Relaxed crystal structures

BiGaO3 (R3m), relaxed in r2SCAN:
{"group": "R3m", "cell": {"a": 5.553, "c": 7}, "sites": [["Ga", "3a", 0, 0, 0], ["Bi", "3a", 0, 0, 0.4321], ["O", "9b", 0.1755, 0.8245, 0.8718]]}

AlSbO3 (R3m), relaxed in LDA:
{"group": "R3m", "cell": {"a": 5.317, "c": 6.672}, "sites": [["Al", "3a", 0, 0, 0], ["Sb", "3a", 0, 0, 0.4233], ["O", "9b", 0.1751, 0.8249, 0.8688]]}
